Relaxed structures from a DFT study of P on Ru's site at the prismatic ⟨a⟩ edge dislocation in Ru (P63/mmc)

They can include metastable forms and reference structures, such as a clean host or a free molecule. Learned potentials proposed many of the starting structures, and made any amorphous part.

The defect in the dipole's cell (PRu647), relaxed in PBEsol with the first 430 atoms held:
648
Lattice="36.5623 0 0 1.2785 27.9945 0 0 0 8.4954" pbc="T T T"
Ru 24.765 1.202 0.001
Ru 27.54 1.221 0.001
Ru 21.99 1.262 0.001
Ru 30.333 1.317 0.001
Ru 19.19 1.385 0.001
Ru 33.139 1.44 0.001
Ru 16.396 1.511 0.001
Ru 13.59 1.647 0.001
Ru 35.95 1.571 0.001
Ru 10.767 1.772 0.001
Ru 26.142 3.534 0.001
Ru 20.654 3.629 0.001
Ru 23.401 3.554 0.001
Ru 28.887 3.576 0.001
Ru 17.89 3.741 0.001
Ru 31.65 3.666 0.001
Ru 34.426 3.784 0.001
Ru 0.657 3.914 0.001
Ru 15.121 3.865 0.001
Ru 12.313 3.998 0.001
Ru 3.474 4.056 0.001
Ru 9.509 4.143 0.001
Ru 6.395 4.243 0.001
Ru 22.066 5.915 0.001
Ru 24.777 5.869 0.001
Ru 27.488 5.876 0.001
Ru 30.207 5.932 0.001
Ru 19.352 6 0.001
Ru 32.933 6.026 0.001
Ru 16.627 6.112 0.001
Ru 35.669 6.143 0.001
Ru 13.882 6.231 0.001
Ru 1.887 6.271 0.001
Ru 4.671 6.44 0
Ru 8.126 6.424 0.002
Ru 11.076 6.373 0.001
Ru 23.445 8.224 0.001
Ru 26.122 8.202 0.002
Ru 28.802 8.229 0.001
Ru 20.774 8.295 0.001
Ru 31.477 8.304 0.001
Ru 18.115 8.397 0.001
Ru 34.137 8.417 0.001
Ru 15.479 8.521 0.001
Ru 36.764 8.554 0.001
Ru 2.775 8.739 0.001
Ru 12.884 8.674 0.001
Ru 5.314 8.927 0
Ru 10.343 8.872 0.001
Ru 7.816 8.973 0
Ru 24.787 10.545 0.002
Ru 27.44 10.544 0.001
Ru 22.142 10.601 0.001
Ru 30.089 10.6 0.002
Ru 19.509 10.702 0.001
Ru 32.725 10.705 0.001
Ru 16.89 10.828 0.001
Ru 35.343 10.842 0.001
Ru 1.378 11.002 0.001
Ru 14.286 10.968 0.001
Ru 11.699 11.111 0
Ru 23.478 12.915 0.002
Ru 26.106 12.871 0.002
Ru 28.738 12.902 0.002
Ru 20.863 13.015 0.002
Ru 31.356 13.002 0.001
Ru 18.256 13.143 0.001
Ru 33.964 13.14 0.001
Ru 15.657 13.281 0.001
Ru 24.801 15.219 0.002
Ru 27.408 15.195 0.002
Ru 22.201 15.318 0.001
Ru 30.01 15.296 0.002
Ru 32.605 15.429 0.001
Ru 19.609 15.453 0.001
Ru 17.01 15.596 0.001
Ru 26.113 17.502 0.002
Ru 23.556 17.621 0.002
Ru 28.656 17.57 0.002
Ru 31.23 17.734 0.002
Ru 20.979 17.776 0.001
Ru 18.384 17.911 0.001
Ru 24.909 19.923 0.001
Ru 22.401 20.035 0.002
Ru 27.337 19.977 0.003
Ru 29.827 19.96 0.001
Ru 19.825 20.2 0.001
Ru 32.367 20.16 0.001
Ru 17.189 20.329 0.001
Ru 24.338 22.386 0.001
Ru 27.632 22.355 0.001
Ru 30.596 22.431 0.001
Ru 21.509 22.469 0.001
Ru 18.721 22.591 0.001
Ru 26.011 24.479 0.002
Ru 28.972 24.601 0.001
Ru 23.066 24.681 0.001
Ru 20.261 24.809 0.001
Ru 31.834 24.757 0.001
Ru 17.467 24.945 0.001
Ru 24.633 26.893 0.001
Ru 27.444 26.863 0.001
Ru 21.782 27.03 0.001
Ru 30.282 26.962 0.001
Ru 33.114 27.098 0.001
Ru 18.981 27.157 0.001
Ru 16.175 27.292 0.001
Ru 26.152 0.435 2.125
Ru 23.372 0.461 2.125
Ru 28.958 0.516 2.125
Ru 20.559 0.578 2.125
Ru 31.766 0.639 2.125
Ru 17.763 0.703 2.125
Ru 14.957 0.839 2.125
Ru 34.579 0.771 2.125
Ru 12.157 0.965 2.125
Ru 22.014 2.82 2.125
Ru 24.768 2.768 2.125
Ru 27.522 2.782 2.125
Ru 19.245 2.928 2.125
Ru 30.288 2.863 2.125
Ru 16.472 3.05 2.125
Ru 33.07 2.978 2.125
Ru 35.86 3.106 2.125
Ru 2.108 3.243 2.125
Ru 13.678 3.187 2.125
Ru 10.872 3.315 2.124
Ru 4.968 3.399 2.125
Ru 7.934 3.515 2.124
Ru 23.413 5.112 2.125
Ru 26.134 5.093 2.125
Ru 28.861 5.13 2.125
Ru 20.689 5.183 2.125
Ru 31.595 5.213 2.125
Ru 17.957 5.288 2.125
Ru 34.339 5.323 2.125
Ru 0.541 5.446 2.125
Ru 15.217 5.404 2.125
Ru 12.43 5.527 2.125
Ru 3.346 5.568 2.125
Ru 6.318 5.638 2.125
Ru 9.603 5.611 2.124
Ru 24.779 7.427 2.125
Ru 27.469 7.432 2.125
Ru 22.092 7.472 2.125
Ru 30.161 7.484 2.125
Ru 19.414 7.556 2.125
Ru 32.845 7.577 2.125
Ru 16.748 7.666 2.125
Ru 35.508 7.695 2.125
Ru 1.57 7.84 2.125
Ru 14.112 7.795 2.125
Ru 4.108 8.04 2.125
Ru 6.596 8.019 2.122
Ru 11.534 7.96 2.124
Ru 9.025 8.075 2.125
Ru 23.453 9.779 2.125
Ru 26.115 9.755 2.125
Ru 28.778 9.782 2.125
Ru 20.803 9.855 2.125
Ru 31.433 9.858 2.125
Ru 18.169 9.961 2.125
Ru 34.069 9.974 2.125
Ru 15.552 10.085 2.125
Ru 36.681 10.11 2.125
Ru 12.957 10.219 2.124
Ru 2.706 10.267 2.124
Ru 10.38 10.374 2.124
Ru 24.786 12.099 2.125
Ru 27.429 12.095 2.126
Ru 22.152 12.162 2.125
Ru 30.068 12.155 2.125
Ru 19.533 12.269 2.125
Ru 32.691 12.267 2.125
Ru 16.926 12.399 2.125
Ru 35.298 12.409 2.125
Ru 14.328 12.541 2.125
Ru 26.103 14.41 2.126
Ru 28.726 14.444 2.126
Ru 23.483 14.462 2.125
Ru 20.877 14.573 2.125
Ru 31.336 14.554 2.125
Ru 18.28 14.714 2.125
Ru 33.936 14.703 2.125
Ru 15.679 14.852 2.125
Ru 27.396 16.73 2.126
Ru 24.816 16.764 2.125
Ru 29.973 16.85 2.126
Ru 22.238 16.884 2.125
Ru 19.65 17.027 2.125
Ru 32.559 16.998 2.125
Ru 17.046 17.167 2.125
Ru 26.119 19.024 2.126
Ru 23.592 19.123 2.125
Ru 28.622 19.073 2.126
Ru 21.052 19.321 2.125
Ru 31.161 19.262 2.125
Ru 18.457 19.474 2.125
Ru 22.864 21.622 2.125
Ru 25.816 21.575 2.124
Ru 29.276 21.558 2.126
Ru 32.054 21.729 2.125
Ru 20.056 21.765 2.125
Ru 17.312 21.883 2.125
Ru 27.551 23.753 2.124
Ru 24.431 23.853 2.125
Ru 30.466 23.945 2.125
Ru 21.627 23.997 2.125
Ru 18.818 24.131 2.125
Ru 26.044 26.086 2.125
Ru 23.173 26.223 2.125
Ru 28.871 26.155 2.125
Ru 20.35 26.348 2.125
Ru 31.738 26.294 2.125
Ru 17.544 26.485 2.125
Ru 24.765 1.202 4.249
Ru 27.54 1.221 4.249
Ru 21.99 1.262 4.249
Ru 30.333 1.317 4.249
Ru 19.19 1.385 4.249
Ru 33.139 1.44 4.249
Ru 16.396 1.511 4.249
Ru 13.59 1.647 4.249
Ru 35.95 1.571 4.249
Ru 10.767 1.772 4.249
Ru 26.142 3.534 4.249
Ru 20.654 3.629 4.249
Ru 23.401 3.554 4.249
Ru 28.887 3.576 4.249
Ru 17.89 3.741 4.249
Ru 31.65 3.666 4.249
Ru 34.426 3.784 4.249
Ru 0.657 3.914 4.249
Ru 15.121 3.864 4.249
Ru 12.313 3.998 4.249
Ru 3.474 4.056 4.248
Ru 9.509 4.143 4.249
Ru 6.395 4.243 4.249
Ru 22.066 5.915 4.249
Ru 24.777 5.869 4.249
Ru 27.488 5.876 4.249
Ru 30.207 5.932 4.249
Ru 19.352 6 4.249
Ru 32.933 6.026 4.249
Ru 16.627 6.112 4.249
Ru 35.669 6.143 4.249
Ru 13.882 6.231 4.248
Ru 1.887 6.271 4.248
Ru 4.671 6.439 4.248
Ru 8.126 6.424 4.25
Ru 11.076 6.373 4.249
Ru 23.445 8.224 4.249
Ru 26.122 8.202 4.249
Ru 28.802 8.229 4.249
Ru 20.774 8.295 4.249
Ru 31.477 8.304 4.249
Ru 18.115 8.397 4.249
Ru 34.137 8.417 4.249
Ru 15.479 8.521 4.249
Ru 36.764 8.554 4.249
Ru 2.775 8.739 4.248
Ru 12.884 8.674 4.248
Ru 5.314 8.927 4.248
Ru 10.343 8.872 4.249
Ru 7.816 8.973 4.247
Ru 24.787 10.545 4.249
Ru 27.44 10.544 4.249
Ru 22.142 10.601 4.249
Ru 30.089 10.6 4.249
Ru 19.509 10.702 4.249
Ru 32.725 10.705 4.249
Ru 16.89 10.828 4.249
Ru 35.343 10.842 4.249
Ru 1.378 11.002 4.248
Ru 14.286 10.968 4.249
Ru 11.699 11.111 4.248
Ru 23.478 12.915 4.249
Ru 26.106 12.871 4.249
Ru 28.738 12.902 4.249
Ru 20.863 13.015 4.249
Ru 31.356 13.002 4.249
Ru 18.256 13.143 4.249
Ru 33.964 13.14 4.249
Ru 15.657 13.281 4.249
Ru 24.801 15.219 4.25
Ru 27.408 15.195 4.249
Ru 22.201 15.318 4.249
Ru 30.01 15.296 4.249
Ru 32.605 15.429 4.249
Ru 19.609 15.453 4.249
Ru 17.01 15.596 4.249
Ru 26.113 17.502 4.25
Ru 23.556 17.621 4.249
Ru 28.656 17.57 4.25
Ru 31.23 17.734 4.249
Ru 20.979 17.776 4.249
Ru 18.384 17.911 4.249
Ru 24.909 19.923 4.249
Ru 22.401 20.035 4.249
Ru 29.827 19.96 4.249
Ru 19.825 20.2 4.249
Ru 32.367 20.16 4.249
Ru 17.189 20.329 4.249
Ru 24.338 22.386 4.249
Ru 27.632 22.355 4.248
Ru 30.596 22.431 4.249
Ru 21.509 22.469 4.249
Ru 18.721 22.591 4.249
Ru 26.011 24.479 4.25
Ru 28.972 24.601 4.249
Ru 23.066 24.681 4.249
Ru 20.261 24.809 4.249
Ru 31.834 24.757 4.249
Ru 17.467 24.945 4.249
Ru 24.633 26.893 4.249
Ru 27.444 26.863 4.249
Ru 21.782 27.03 4.249
Ru 30.282 26.962 4.249
Ru 33.114 27.098 4.249
Ru 18.981 27.157 4.249
Ru 16.175 27.292 4.249
Ru 27.337 19.977 4.251
Ru 26.152 0.435 6.373
Ru 23.372 0.461 6.373
Ru 28.958 0.516 6.373
Ru 20.559 0.578 6.373
Ru 31.766 0.639 6.373
Ru 17.763 0.703 6.373
Ru 14.957 0.839 6.372
Ru 34.579 0.771 6.373
Ru 12.157 0.965 6.373
Ru 22.014 2.82 6.373
Ru 24.768 2.768 6.373
Ru 27.522 2.782 6.373
Ru 19.245 2.928 6.373
Ru 30.288 2.863 6.373
Ru 16.472 3.05 6.373
Ru 33.07 2.978 6.373
Ru 35.86 3.106 6.372
Ru 2.108 3.243 6.372
Ru 13.678 3.187 6.373
Ru 10.872 3.315 6.372
Ru 4.968 3.399 6.372
Ru 7.934 3.515 6.372
Ru 23.413 5.112 6.373
Ru 26.134 5.093 6.373
Ru 28.861 5.13 6.373
Ru 20.689 5.183 6.373
Ru 31.595 5.213 6.373
Ru 17.957 5.288 6.373
Ru 34.339 5.323 6.372
Ru 0.541 5.446 6.372
Ru 15.217 5.404 6.373
Ru 12.43 5.527 6.373
Ru 3.346 5.568 6.373
Ru 6.318 5.638 6.373
Ru 9.602 5.611 6.372
Ru 24.779 7.427 6.373
Ru 27.469 7.432 6.373
Ru 22.092 7.472 6.373
Ru 30.161 7.484 6.373
Ru 19.414 7.556 6.373
Ru 32.845 7.577 6.372
Ru 16.748 7.666 6.373
Ru 35.508 7.695 6.373
Ru 1.57 7.84 6.373
Ru 14.112 7.795 6.372
Ru 4.108 8.04 6.372
Ru 6.596 8.019 6.37
Ru 11.534 7.96 6.372
Ru 9.025 8.075 6.372
Ru 23.453 9.779 6.373
Ru 26.115 9.755 6.373
Ru 28.778 9.782 6.373
Ru 20.803 9.855 6.373
Ru 31.433 9.858 6.373
Ru 18.169 9.961 6.373
Ru 34.069 9.974 6.373
Ru 15.552 10.085 6.372
Ru 36.681 10.11 6.372
Ru 12.957 10.219 6.372
Ru 2.706 10.267 6.372
Ru 10.38 10.374 6.372
Ru 24.786 12.099 6.373
Ru 27.429 12.095 6.373
Ru 22.152 12.162 6.373
Ru 30.068 12.155 6.373
Ru 19.533 12.269 6.373
Ru 32.691 12.267 6.373
Ru 16.926 12.399 6.372
Ru 35.298 12.409 6.372
Ru 14.328 12.541 6.372
Ru 26.103 14.41 6.373
Ru 28.726 14.444 6.373
Ru 23.483 14.462 6.373
Ru 20.877 14.573 6.373
Ru 31.336 14.554 6.373
Ru 18.28 14.714 6.372
Ru 33.936 14.703 6.373
Ru 15.679 14.852 6.372
Ru 27.396 16.73 6.373
Ru 24.816 16.764 6.373
Ru 29.973 16.85 6.373
Ru 22.238 16.884 6.373
Ru 19.65 17.027 6.373
Ru 32.559 16.998 6.373
Ru 17.046 17.167 6.372
Ru 26.119 19.024 6.374
Ru 23.592 19.123 6.373
Ru 28.622 19.073 6.373
Ru 21.052 19.321 6.373
Ru 31.161 19.262 6.373
Ru 18.457 19.474 6.373
Ru 22.864 21.622 6.372
Ru 25.816 21.575 6.371
Ru 29.276 21.558 6.373
Ru 32.054 21.729 6.372
Ru 20.056 21.765 6.373
Ru 17.312 21.883 6.372
Ru 27.551 23.753 6.372
Ru 24.431 23.853 6.372
Ru 30.466 23.945 6.373
Ru 21.627 23.997 6.372
Ru 18.818 24.131 6.372
Ru 26.044 26.086 6.373
Ru 23.173 26.223 6.373
Ru 28.871 26.155 6.373
Ru 20.35 26.348 6.372
Ru 31.738 26.294 6.373
Ru 17.544 26.485 6.372
Ru 2.203 1.705 0.001
Ru 5.069 1.843 0.001
Ru 7.898 1.908 0.001
Ru 3.964 11.15 0
Ru 9.12 11.232 0.001
Ru 6.54 11.268 0
Ru 36.563 13.297 0.001
Ru 2.6 13.447 0.001
Ru 13.059 13.422 0.001
Ru 10.453 13.535 0.001
Ru 5.21 13.553 0
Ru 7.834 13.587 0
Ru 35.201 15.59 0.001
Ru 1.246 15.731 0.001
Ru 14.403 15.726 0.001
Ru 3.868 15.843 0.001
Ru 11.783 15.833 0
Ru 6.507 15.904 0.001
Ru 9.151 15.897 0
Ru 33.817 17.89 0.001
Ru 15.768 18.034 0.001
Ru 36.431 18.026 0.001
Ru 2.505 18.14 0.002
Ru 13.132 18.142 0.001
Ru 5.159 18.217 0.001
Ru 7.821 18.243 0.002
Ru 10.482 18.217 0.001
Ru 34.993 20.303 0.001
Ru 1.092 20.421 0.002
Ru 14.522 20.438 0.001
Ru 3.779 20.511 0.002
Ru 11.845 20.523 0.001
Ru 6.467 20.565 0.002
Ru 9.155 20.568 0.001
Ru 33.399 22.553 0.001
Ru 15.982 22.707 0.001
Ru 36.161 22.676 0.002
Ru 2.345 22.784 0.002
Ru 13.25 22.812 0.001
Ru 5.078 22.866 0.002
Ru 7.802 22.903 0.002
Ru 10.523 22.882 0.002
Ru 34.642 24.893 0.002
Ru 37.431 25.021 0.002
Ru 3.651 25.135 0.002
Ru 14.694 25.067 0.001
Ru 6.416 25.212 0.002
Ru 9.17 25.228 0.002
Ru 11.925 25.175 0.001
Ru 35.924 27.228 0.001
Ru 2.175 27.359 0.002
Ru 13.38 27.417 0.001
Ru 4.981 27.481 0.002
Ru 10.566 27.533 0.001
Ru 7.787 27.56 0.002
Ru 0.828 0.9 2.125
Ru 3.659 1.036 2.125
Ru 6.497 1.133 2.125
Ru 9.307 1.1 2.125
Ru 5.28 10.43 2.124
Ru 7.823 10.495 2.124
Ru 1.332 12.572 2.125
Ru 3.926 12.704 2.124
Ru 11.734 12.679 2.125
Ru 6.529 12.803 2.124
Ru 9.135 12.778 2.124
Ru 36.534 14.859 2.125
Ru 2.581 14.997 2.127
Ru 13.072 14.98 2.124
Ru 5.198 15.095 2.122
Ru 7.83 15.125 2.122
Ru 10.456 15.082 2.126
Ru 35.156 17.157 2.125
Ru 1.211 17.294 2.125
Ru 14.427 17.293 2.124
Ru 3.847 17.397 2.123
Ru 9.149 17.45 2.123
Ru 11.794 17.395 2.124
Ru 6.496 17.45 2.116
Ru 33.736 19.446 2.126
Ru 15.82 19.599 2.125
Ru 36.364 19.583 2.127
Ru 2.46 19.694 2.125
Ru 13.161 19.701 2.127
Ru 5.146 19.775 2.129
Ru 7.803 19.801 2.127
Ru 10.492 19.772 2.124
Ru 34.833 21.855 2.125
Ru 1.005 21.973 2.123
Ru 14.585 21.994 2.125
Ru 3.728 22.065 2.117
Ru 6.45 22.107 2.13
Ru 9.163 22.126 2.116
Ru 11.872 22.081 2.123
Ru 33.284 24.085 2.126
Ru 36.076 24.215 2.126
Ru 2.288 24.332 2.123
Ru 16.049 24.254 2.125
Ru 5.05 24.42 2.125
Ru 10.538 24.442 2.123
Ru 13.285 24.366 2.126
Ru 7.798 24.462 2.125
Ru 34.553 26.428 2.125
Ru 14.748 26.61 2.125
Ru 37.364 26.558 2.125
Ru 3.606 26.679 2.127
Ru 11.949 26.732 2.125
Ru 6.399 26.774 2.126
Ru 9.174 26.791 2.127
Ru 2.204 1.704 4.249
Ru 5.069 1.842 4.249
Ru 7.896 1.907 4.249
Ru 3.964 11.151 4.248
Ru 9.12 11.233 4.248
Ru 6.541 11.27 4.248
Ru 36.563 13.298 4.249
Ru 2.601 13.447 4.248
Ru 13.059 13.424 4.248
Ru 10.452 13.536 4.248
Ru 5.208 13.554 4.248
Ru 7.836 13.587 4.248
Ru 35.201 15.591 4.249
Ru 1.246 15.732 4.249
Ru 14.402 15.727 4.248
Ru 11.783 15.834 4.248
Ru 3.879 15.864 4.249
Ru 6.507 15.9 4.248
Ru 9.14 15.918 4.248
Ru 33.818 17.889 4.249
Ru 15.766 18.034 4.249
Ru 36.43 18.024 4.249
Ru 2.504 18.14 4.249
Ru 13.133 18.14 4.248
Ru 5.163 18.199 4.249
Ru 7.815 18.227 4.248
Ru 10.483 18.217 4.248
Ru 34.994 20.304 4.249
Ru 1.114 20.422 4.249
Ru 14.521 20.439 4.249
Ru 3.767 20.523 4.25
Ru 11.822 20.524 4.249
Ru 9.165 20.581 4.249
Ru 33.401 22.553 4.249
Ru 15.98 22.707 4.249
Ru 36.16 22.675 4.249
Ru 2.344 22.786 4.25
Ru 13.251 22.81 4.249
Ru 5.058 22.865 4.25
Ru 10.524 22.884 4.25
Ru 34.645 24.893 4.249
Ru 37.429 25.021 4.25
Ru 3.665 25.119 4.25
Ru 14.692 25.066 4.249
Ru 9.157 25.21 4.25
Ru 11.925 25.176 4.249
Ru 35.925 27.228 4.249
Ru 2.175 27.356 4.25
Ru 13.378 27.417 4.249
Ru 4.983 27.482 4.249
Ru 10.567 27.531 4.249
Ru 7.785 27.561 4.249
P 6.471 20.594 4.252
Ru 7.824 22.905 4.25
Ru 6.416 25.211 4.25
Ru 0.828 0.9 6.372
Ru 3.659 1.036 6.373
Ru 6.496 1.133 6.373
Ru 9.306 1.1 6.372
Ru 5.28 10.43 6.371
Ru 7.823 10.495 6.372
Ru 1.332 12.572 6.372
Ru 3.927 12.704 6.372
Ru 11.734 12.679 6.372
Ru 6.529 12.803 6.371
Ru 9.135 12.777 6.372
Ru 36.534 14.859 6.373
Ru 2.581 14.997 6.37
Ru 13.072 14.98 6.372
Ru 5.198 15.095 6.375
Ru 7.83 15.125 6.375
Ru 10.456 15.082 6.37
Ru 35.156 17.157 6.373
Ru 1.212 17.294 6.373
Ru 14.427 17.293 6.373
Ru 3.848 17.397 6.374
Ru 11.794 17.395 6.373
Ru 6.497 17.45 6.381
Ru 9.149 17.45 6.373
Ru 33.736 19.446 6.373
Ru 15.82 19.598 6.372
Ru 36.364 19.583 6.371
Ru 2.46 19.693 6.374
Ru 13.161 19.701 6.37
Ru 5.146 19.774 6.37
Ru 7.803 19.8 6.369
Ru 10.492 19.771 6.374
Ru 34.833 21.855 6.373
Ru 1.006 21.973 6.375
Ru 14.585 21.994 6.373
Ru 3.728 22.064 6.384
Ru 6.45 22.107 6.37
Ru 9.163 22.126 6.383
Ru 11.873 22.081 6.375
Ru 33.284 24.085 6.373
Ru 36.076 24.215 6.373
Ru 2.288 24.332 6.376
Ru 16.048 24.254 6.372
Ru 5.05 24.42 6.374
Ru 10.538 24.442 6.376
Ru 13.285 24.366 6.373
Ru 7.798 24.462 6.375
Ru 34.553 26.428 6.373
Ru 14.748 26.61 6.372
Ru 37.364 26.558 6.373
Ru 3.607 26.679 6.371
Ru 11.949 26.732 6.373
Ru 6.399 26.774 6.374
Ru 9.173 26.791 6.371

The defect in the perfect supercell (PRu255), relaxed in PBEsol with the first 38 atoms held:
256
Lattice="21.528 0 0 10.764 18.6438 0 0 0 8.4954" pbc="T T T"
Ru 10.762 1.553 0
Ru 10.762 6.214 0
Ru 9.417 8.544 0
Ru 12.108 8.544 0
Ru 16.144 10.874 0
Ru 26.908 10.874 0
Ru 20.181 13.205 0
Ru 22.872 13.205 0
Ru 21.526 15.535 0
Ru 10.766 3.108 2.124
Ru 10.766 7.769 2.124
Ru 6.729 10.1 2.124
Ru 14.802 10.1 2.124
Ru 18.839 12.43 2.124
Ru 21.53 12.43 2.124
Ru 24.221 12.43 2.124
Ru 20.184 14.761 2.124
Ru 22.875 14.761 2.124
Ru 21.53 17.091 2.124
Ru 10.762 1.553 4.248
Ru 10.762 6.214 4.248
Ru 9.417 8.544 4.248
Ru 12.108 8.544 4.248
Ru 16.144 10.874 4.248
Ru 26.908 10.874 4.248
Ru 20.181 13.205 4.248
Ru 22.872 13.205 4.248
Ru 21.526 15.535 4.248
Ru 10.766 3.108 6.372
Ru 10.766 7.769 6.372
Ru 6.729 10.1 6.372
Ru 14.802 10.1 6.372
Ru 18.839 12.43 6.372
Ru 21.53 12.43 6.372
Ru 24.221 12.43 6.372
Ru 20.184 14.761 6.372
Ru 22.875 14.761 6.372
Ru 21.53 17.091 6.372
Ru 2.698 1.564 0.003
Ru 5.356 1.552 0.001
Ru 8.07 1.553 0.001
Ru 13.453 1.553 0.001
Ru 16.167 1.552 0.002
Ru 18.822 1.565 0
P 21.523 1.553 0.005
Ru 4.034 3.883 0.001
Ru 6.727 3.881 0.001
Ru 9.415 3.883 0
Ru 12.109 3.882 0.001
Ru 14.798 3.882 0.001
Ru 17.488 3.883 0.002
Ru 20.165 3.887 0.001
Ru 22.887 3.886 0.003
Ru 5.379 6.215 0.001
Ru 8.07 6.213 0.001
Ru 13.454 6.212 0.001
Ru 16.145 6.215 0.001
Ru 18.847 6.194 0.001
Ru 21.527 6.212 0.002
Ru 24.205 6.194 0.001
Ru 6.725 8.543 0
Ru 14.799 8.543 0.001
Ru 17.49 8.544 0.001
Ru 20.181 8.543 0.001
Ru 22.871 8.544 0.001
Ru 25.563 8.543 0.001
Ru 8.071 10.875 0.001
Ru 10.762 10.876 0.001
Ru 13.452 10.876 0.001
Ru 18.836 10.873 0.001
Ru 21.526 10.872 0
Ru 24.216 10.873 0.001
Ru 9.415 13.205 0.001
Ru 12.11 13.205 0.001
Ru 14.799 13.205 0.001
Ru 17.489 13.206 0.001
Ru 25.564 13.207 0
Ru 28.254 13.205 0.001
Ru 10.761 15.534 0.002
Ru 16.144 15.536 0.001
Ru 18.833 15.536 0.001
Ru 24.218 15.536 0.001
Ru 26.908 15.536 0.001
Ru 13.441 15.556 0.001
Ru 29.61 15.556 0.002
Ru 30.949 17.848 0.001
Ru 12.103 17.85 0.001
Ru 14.797 17.868 0.002
Ru 17.489 17.865 0.001
Ru 20.178 17.866 0.001
Ru 22.874 17.866 0
Ru 25.563 17.865 0.001
Ru 28.254 17.866 0
Ru 1.337 0.783 2.123
Ru 4.039 0.778 2.127
Ru 6.728 0.78 2.123
Ru 9.419 0.778 2.124
Ru 12.113 0.778 2.124
Ru 14.803 0.78 2.123
Ru 17.494 0.779 2.127
Ru 20.195 0.784 2.121
Ru 2.696 3.11 2.134
Ru 5.384 3.11 2.127
Ru 8.074 3.108 2.124
Ru 13.457 3.108 2.125
Ru 16.147 3.108 2.128
Ru 18.838 3.11 2.135
Ru 21.529 3.098 2.123
Ru 4.039 5.438 2.128
Ru 6.729 5.438 2.124
Ru 9.42 5.439 2.124
Ru 12.111 5.439 2.124
Ru 14.803 5.438 2.125
Ru 17.493 5.439 2.127
Ru 20.183 5.438 2.128
Ru 22.876 5.44 2.127
Ru 5.384 7.769 2.124
Ru 8.075 7.769 2.124
Ru 13.457 7.769 2.124
Ru 16.148 7.769 2.124
Ru 18.838 7.767 2.122
Ru 21.53 7.769 2.125
Ru 24.222 7.767 2.123
Ru 9.421 10.1 2.124
Ru 12.111 10.1 2.124
Ru 17.493 10.098 2.124
Ru 20.184 10.1 2.125
Ru 22.875 10.099 2.125
Ru 25.566 10.098 2.124
Ru 8.075 12.431 2.125
Ru 10.766 12.431 2.125
Ru 13.457 12.431 2.124
Ru 16.146 12.431 2.124
Ru 26.913 12.431 2.124
Ru 9.42 14.76 2.128
Ru 12.111 14.76 2.127
Ru 14.8 14.761 2.122
Ru 17.493 14.761 2.125
Ru 25.566 14.76 2.125
Ru 28.259 14.761 2.123
Ru 10.767 17.09 2.135
Ru 13.455 17.091 2.128
Ru 16.148 17.092 2.125
Ru 18.838 17.092 2.125
Ru 24.221 17.091 2.125
Ru 26.913 17.092 2.125
Ru 29.604 17.091 2.127
Ru 2.688 1.552 4.249
Ru 5.38 1.553 4.249
Ru 8.071 1.552 4.248
Ru 13.453 1.552 4.248
Ru 16.144 1.552 4.249
Ru 18.837 1.55 4.248
Ru 21.527 1.554 4.249
Ru 4.033 3.882 4.249
Ru 6.726 3.883 4.249
Ru 9.417 3.883 4.248
Ru 12.107 3.883 4.248
Ru 14.798 3.883 4.249
Ru 17.491 3.882 4.249
Ru 22.871 3.883 4.249
Ru 5.38 6.214 4.248
Ru 8.071 6.214 4.248
Ru 13.453 6.213 4.248
Ru 16.144 6.214 4.248
Ru 18.835 6.214 4.249
Ru 21.526 6.213 4.249
Ru 24.217 6.213 4.249
Ru 6.726 8.544 4.248
Ru 14.798 8.544 4.248
Ru 17.49 8.544 4.248
Ru 20.181 8.543 4.249
Ru 22.872 8.543 4.249
Ru 25.562 8.544 4.248
Ru 8.071 10.874 4.248
Ru 10.762 10.874 4.248
Ru 13.453 10.874 4.248
Ru 18.835 10.874 4.248
Ru 21.526 10.874 4.248
Ru 24.217 10.874 4.248
Ru 9.417 13.204 4.249
Ru 12.108 13.204 4.249
Ru 14.799 13.205 4.248
Ru 17.49 13.205 4.248
Ru 25.563 13.205 4.248
Ru 28.253 13.205 4.249
Ru 10.762 15.537 4.249
Ru 13.454 15.536 4.249
Ru 16.143 15.536 4.249
Ru 18.834 15.536 4.248
Ru 24.218 15.536 4.248
Ru 26.909 15.536 4.248
Ru 29.599 15.536 4.249
Ru 14.798 17.866 4.249
Ru 17.489 17.866 4.249
Ru 20.18 17.866 4.248
Ru 22.872 17.866 4.248
Ru 25.563 17.866 4.248
Ru 28.254 17.866 4.249
Ru 30.943 17.869 4.249
Ru 20.183 3.883 4.251
Ru 12.109 17.869 4.251
Ru 1.337 0.784 6.375
Ru 4.04 0.779 6.37
Ru 6.728 0.78 6.374
Ru 9.418 0.778 6.372
Ru 12.113 0.778 6.372
Ru 14.804 0.779 6.374
Ru 17.494 0.779 6.371
Ru 20.196 0.784 6.381
Ru 2.694 3.109 6.365
Ru 5.385 3.109 6.37
Ru 8.074 3.108 6.372
Ru 13.457 3.108 6.372
Ru 16.148 3.108 6.37
Ru 18.836 3.109 6.364
Ru 21.53 3.097 6.374
Ru 4.039 5.439 6.37
Ru 6.73 5.439 6.372
Ru 9.42 5.439 6.372
Ru 12.111 5.439 6.372
Ru 14.803 5.438 6.373
Ru 17.493 5.439 6.37
Ru 20.184 5.438 6.372
Ru 22.877 5.44 6.37
Ru 5.384 7.769 6.372
Ru 8.075 7.769 6.372
Ru 13.457 7.769 6.372
Ru 16.148 7.769 6.373
Ru 18.838 7.768 6.375
Ru 21.53 7.768 6.373
Ru 24.222 7.768 6.374
Ru 9.421 10.1 6.372
Ru 12.111 10.1 6.372
Ru 17.494 10.098 6.372
Ru 20.184 10.1 6.372
Ru 22.876 10.1 6.372
Ru 25.566 10.098 6.372
Ru 8.075 12.431 6.372
Ru 10.766 12.431 6.373
Ru 13.457 12.431 6.373
Ru 16.146 12.431 6.372
Ru 26.913 12.431 6.372
Ru 9.421 14.761 6.37
Ru 12.111 14.76 6.37
Ru 14.8 14.761 6.375
Ru 17.493 14.761 6.372
Ru 25.567 14.761 6.372
Ru 28.259 14.761 6.374
Ru 10.765 17.088 6.364
Ru 13.456 17.092 6.372
Ru 16.147 17.091 6.373
Ru 18.839 17.091 6.372
Ru 24.222 17.091 6.372
Ru 26.912 17.091 6.373
Ru 29.604 17.091 6.371
